Relaxed surfaces of CeIr3B (Pm-3m)

Miller indices refer to the conventional cell with roughly a = 4.2 Å. A slab's termination, or an adsorbate's site, needn't be the most stable one. Unless it was free, the lattice is the bulk crystal's, which may come from another functional.

A (100) slab (2 B, 2 Ce and 6 Ir atoms), relaxed in RPBE with the first 5 atoms held:
10
Lattice="4.288 0 0 0 4.288 0 0 0 22.0119" pbc="T T F"
Ce 0 0 6.436
Ir 2.144 2.144 6.667
Ir 2.144 0 8.684
Ir 0 2.144 8.684
B 2.144 2.144 8.684
Ir 2.144 2.144 10.816
Ce 0 0 10.852
Ir 2.144 0 12.79
Ir 0 2.144 12.79
B 2.144 2.144 13.167

A (100) slab (2 B, 2 Ce and 6 Ir atoms), relaxed in RPBE with the first 5 atoms held:
10
Lattice="4.288 0 0 0 4.288 0 0 0 22.0119" pbc="T T F"
B 2.144 2.144 6.351
Ir 2.144 0 6.729
Ir 0 2.144 6.729
Ce 0 0 8.684
Ir 2.144 2.144 8.684
B 2.144 2.144 10.787
Ir 2.144 0 10.879
Ir 0 2.144 10.879
Ir 2.144 2.144 12.823
Ce 0 0 13.095

A (100) slab with N added as an adsorbate (4 B, 4 Ce, 12 Ir and 1 N atoms), relaxed in RPBE with the first 10 atoms held:
21
Lattice="4.288 4.288 0 -4.288 4.288 0 0 0 22.0119" pbc="T T F"
B -2.144 2.144 6.351
B 2.144 2.144 6.351
Ir 0 2.144 6.729
Ir -2.144 4.288 6.729
Ir 2.144 4.288 6.729
Ir 0 6.432 6.729
Ce 0 0 8.684
Ir -2.144 2.144 8.684
Ir 2.144 2.144 8.684
Ce 0 4.288 8.684
Ir 0 6.432 10.703
B -2.114 2.14 10.781
B 2.114 2.14 10.781
Ir -2.144 4.284 10.898
Ir 2.144 4.284 10.898
Ir 0 2.141 11.11
Ir -1.867 6.427 12.821
Ir 1.867 6.427 12.821
Ce 0 0.079 13.211
Ce 0 4.201 13.212
N 0 6.428 13.827
